Relaxed point defects in Ga3AlAs4 (P-43m)

Each is one defect in a periodic cell, named by the atoms that it adds and removes. Nearby atoms may have rearranged, and its site needn't be the most stable one. Unless it was free, the lattice is the bulk crystal's, which may come from another functional.

As in place of one Al atom (Al11As49Ga36, charge +2), relaxed in r2SCAN:
96
Lattice="5.6707 11.3414 5.6707 5.6707 5.6707 -11.3414 -5.6707 11.3414 -5.6707" pbc="T T T"
Ga 0.066 14.152 -14.152
As 1.423 15.594 -12.735
Ga 2.812 8.531 -11.285
Al 0.002 11.343 -11.335
Ga -2.819 14.194 -11.35
Ga 2.851 14.168 -11.322
Al 0.008 17.015 -11.323
Ga 2.833 19.84 -11.336
As 4.248 9.951 -9.919
As 1.413 12.763 -9.927
As -1.414 15.602 -9.923
As 4.254 15.606 -9.921
As 1.418 18.436 -9.92
As 4.249 21.264 -9.924
Ga 2.816 5.737 -8.486
Ga -0.009 8.523 -8.489
Ga 5.615 8.527 -8.482
Ga -2.816 11.407 -8.525
Ga 2.826 11.36 -8.49
Ga 0.017 14.194 -8.509
Ga 5.652 14.165 -8.514
Ga 2.834 17.015 -8.5
Ga 5.663 19.843 -8.501
Ga 2.839 22.682 -8.511
As 4.254 7.094 -7.063
As 1.419 9.931 -7.086
As 7.093 9.914 -7.098
As -1.39 12.765 -7.088
As 4.256 12.761 -7.078
As 1.416 15.611 -7.079
As 7.061 15.597 -7.092
As 4.249 18.435 -7.084
As 1.42 21.27 -7.097
As 7.09 21.261 -7.091
As 4.256 24.111 -7.102
Al 0.006 5.673 -5.668
Ga 2.833 8.523 -5.654
Al 0.018 11.345 -5.663
Al 5.679 11.341 -5.678
Ga -2.811 14.198 -5.728
Ga 2.832 14.179 -5.673
Ga 8.485 14.155 -5.73
Al -0.008 17.012 -5.663
Al 5.65 17.01 -5.669
Ga 2.829 19.85 -5.674
Ga -2.811 8.482 -5.605
As 1.416 7.093 -4.26
As 4.263 9.94 -4.254
As 1.423 12.765 -4.253
As 7.098 12.773 -4.257
As 4.245 15.599 -4.251
As 7.058 18.438 -4.256
As -1.392 9.923 -4.249
As -4.234 12.777 -4.235
As -1.427 15.584 -4.249
As 9.912 15.583 -4.241
As 1.414 18.443 -4.244
As 4.236 21.273 -4.246
Ga 0.056 2.86 -2.858
Ga -0.06 19.826 -2.856
Ga -2.819 5.664 -2.819
Ga 2.851 5.69 -2.845
Ga 0.02 8.498 -2.819
Ga 5.669 8.509 -2.838
Ga -2.808 11.283 -2.809
Ga 2.842 11.344 -2.837
Ga 0.006 14.169 -2.837
Ga 5.668 14.179 -2.842
Ga 2.83 17.012 -2.832
As 1.423 4.28 -1.424
As -1.411 7.092 -1.412
As 4.264 7.091 -1.415
As 1.421 9.936 -1.417
As -1.421 12.764 -1.422
As 4.258 12.764 -1.421
As 1.418 15.593 -1.422
As 7.096 15.602 -1.436
As -1.419 18.405 -1.42
As 4.24 18.44 -1.416
As 1.431 21.252 -1.431
As 0.001 0.004 0.001
Al 0.004 5.68 0.003
Ga 2.828 8.494 -0.018
Al 0.001 11.333 0.001
Al 5.673 11.34 -0.021
Ga 2.841 14.172 -0.007
Al -0.001 16.987 -0.001
As 1.415 7.095 1.414
As 4.25 9.926 1.391
As 1.421 12.77 1.42
As 7.087 12.768 1.387
As 4.251 15.591 1.419
As 1.417 18.403 1.417
Ga 2.821 5.66 2.82
Ga 2.807 11.282 2.808
As 4.229 12.781 4.228

As in place of one Ga atom (Al12As49Ga35, charge +2), relaxed in r2SCAN:
96
Lattice="5.6707 11.3414 5.6707 5.6707 5.6707 -11.3414 -5.6707 11.3414 -5.6707" pbc="T T T"
Ga 2.865 16.983 -14.109
As 4.254 12.753 -12.753
As 1.42 15.573 -12.752
As 4.253 24.096 -12.749
Ga 2.854 14.172 -11.325
Al 0.057 16.989 -11.319
Ga 2.874 19.788 -11.3
As 4.207 9.95 -9.948
As 1.411 12.762 -9.933
As -1.424 15.61 -9.942
As 4.253 15.605 -9.92
As 1.414 18.429 -9.905
As 4.253 21.28 -9.919
As 7.082 24.095 -9.925
As 5.666 8.51 -8.507
Ga 0.003 14.189 -8.497
Ga 5.669 14.189 -8.504
Ga 2.845 17.009 -8.491
Ga -0.001 19.848 -8.487
Ga 5.672 19.825 -8.504
Ga 2.832 22.681 -8.494
Ga 5.671 25.499 -8.505
Ga 2.799 11.382 -8.447
As 4.226 7.078 -7.069
As 1.388 9.939 -7.085
As 7.12 9.94 -7.069
As -1.429 12.761 -7.084
As 4.254 12.778 -7.08
As 1.417 15.605 -7.084
As 7.085 15.604 -7.092
As 4.25 18.435 -7.079
As 1.414 21.27 -7.084
As 7.086 21.281 -7.09
As 4.258 24.097 -7.084
Al -0.011 11.356 -5.652
Ga -2.805 14.241 -5.697
Ga 2.827 14.188 -5.66
Ga 8.489 14.168 -5.684
Al 0.013 17.026 -5.669
Al 5.654 16.999 -5.679
Al 11.286 16.991 -5.686
Ga 8.465 19.784 -5.707
Ga 2.831 19.85 -5.666
Al 5.662 22.675 -5.663
Ga 2.802 8.571 -5.637
Al 5.622 11.36 -5.646
As 1.416 7.088 -4.265
As -1.432 9.931 -4.255
As -4.226 12.748 -4.266
As 7.09 12.75 -4.262
As 1.417 12.763 -4.255
As -1.397 15.603 -4.252
As 4.245 15.603 -4.252
As 9.918 15.573 -4.259
As 7.056 18.43 -4.259
As 4.252 9.932 -4.233
As 1.417 18.44 -4.247
As 4.241 21.276 -4.247
Ga 8.477 16.988 -2.897
Ga -2.83 5.669 -2.841
Ga 2.851 5.688 -2.837
Ga 0.011 8.515 -2.823
Ga 2.833 11.359 -2.823
Ga 0.017 14.176 -2.83
Ga 5.661 14.175 -2.846
Ga 2.835 17.019 -2.83
Ga -0.005 19.854 -2.835
Ga 5.649 19.851 -2.834
Ga 2.821 22.691 -2.838
As 1.418 4.266 -1.44
As 4.256 7.09 -1.408
As 1.425 9.934 -1.414
As -1.392 12.756 -1.408
As 4.262 12.764 -1.411
As 1.423 15.598 -1.419
As 7.095 15.604 -1.423
As 4.251 18.438 -1.411
As 1.418 21.281 -1.4
Al 0.048 5.69 -0.022
Ga 2.849 8.518 -0.003
Al 0.015 11.331 0.014
Al 5.672 11.342 0.002
Ga 2.844 14.181 -0.001
Ga 8.508 14.175 -0.009
Al 0.007 17.003 -0.003
Al 5.669 17.013 -0.01
Ga 2.827 19.84 0.007
As 1.413 7.11 1.409
As 4.254 9.933 1.418
As 1.422 12.766 1.408
As 7.086 12.77 1.406
As 4.259 15.606 1.412
Ga 2.865 5.706 2.78
Ga 2.826 11.336 2.823
Ga 5.672 14.179 2.819
As 4.255 12.759 4.234

Ga in place of one As atom (Al12As47Ga37, charge -2), relaxed in r2SCAN:
96
Lattice="5.6707 11.3414 5.6707 5.6707 5.6707 -11.3414 -5.6707 11.3414 -5.6707" pbc="T T T"
Ga 0 14.199 -14.174
Ga 2.76 17.083 -14.25
As 1.437 15.599 -12.76
Ga 2.819 14.171 -11.354
Al -0.008 17.003 -11.367
Ga 2.834 19.853 -11.37
Ga 2.866 8.51 -11.34
Al 0.009 11.34 -11.347
Ga -2.835 14.173 -11.337
As 4.25 9.935 -9.898
As 1.415 12.764 -9.939
As -1.416 15.602 -9.929
As 4.255 15.591 -9.94
As 1.41 18.433 -9.942
As 4.248 21.272 -9.931
Ga 5.733 8.44 -8.562
Ga 2.86 5.674 -8.501
Ga 0.007 8.502 -8.51
Ga -2.823 11.345 -8.487
Ga 2.82 11.34 -8.529
Ga -0.005 14.158 -8.526
Ga 5.663 14.166 -8.509
Ga 2.838 17.014 -8.523
Ga 5.678 19.852 -8.517
Ga 2.834 22.689 -8.509
As 4.246 7.112 -7.074
As 1.414 9.93 -7.09
As 7.063 9.942 -7.083
As -1.4 12.781 -7.097
As 4.242 12.75 -7.086
As 1.413 15.597 -7.113
As 7.086 15.591 -7.099
As 4.265 18.429 -7.098
As 1.416 21.269 -7.091
As 7.093 21.265 -7.094
As 4.257 24.098 -7.09
Al -0.001 5.669 -5.666
Ga -2.828 8.528 -5.674
Ga 2.817 8.488 -5.676
Al -5.651 11.339 -5.656
Al -0.023 11.331 -5.679
Al 5.666 11.332 -5.667
Ga 2.827 14.178 -5.678
Ga 8.491 14.158 -5.661
Al 0.006 17.003 -5.677
Al 5.681 17.008 -5.674
Ga 2.85 19.851 -5.675
Ga -2.89 14.11 -5.611
As 1.404 7.093 -4.259
As 4.231 9.927 -4.259
Ga -4.291 12.744 -4.294
As 1.402 12.763 -4.264
As -1.41 15.613 -4.281
As 4.254 15.599 -4.258
As 9.9 15.578 -4.277
As 1.426 18.425 -4.29
As 7.095 18.429 -4.262
As 4.26 21.274 -4.26
As -1.418 9.929 -4.236
As 7.057 12.754 -4.249
Ga 2.814 5.669 -2.852
Ga -0.012 8.502 -2.855
Ga 0.015 19.83 -2.853
Ga 0.006 2.84 -2.809
Ga -2.834 5.681 -2.838
Ga 5.665 8.506 -2.846
Ga 2.82 11.344 -2.835
Ga -0.028 14.182 -2.839
Ga 5.67 14.181 -2.824
Ga -2.834 16.99 -2.836
Ga 2.834 17.018 -2.841
As 1.444 4.266 -1.423
As -1.409 7.089 -1.412
As 4.257 7.08 -1.431
As 1.405 9.921 -1.419
As -1.419 12.745 -1.42
As 4.249 12.759 -1.411
As 1.413 15.602 -1.426
As 7.087 15.603 -1.415
As -1.42 18.429 -1.425
As 4.256 18.426 -1.418
As 1.401 21.249 -1.445
Al -0.007 5.641 -0.007
Ga 2.834 8.496 -0.009
Al 5.671 11.337 0.007
Al -0.011 11.356 -0.013
Ga 2.828 14.181 0.003
Al 0.001 17.019 -0.002
As 1.409 7.081 1.406
As 4.247 9.92 1.413
As 1.408 12.751 1.403
As 7.083 12.758 1.419
As 4.252 15.594 1.418
As 1.414 18.441 1.409
Ga 2.836 11.358 2.833
As 4.253 12.738 4.249
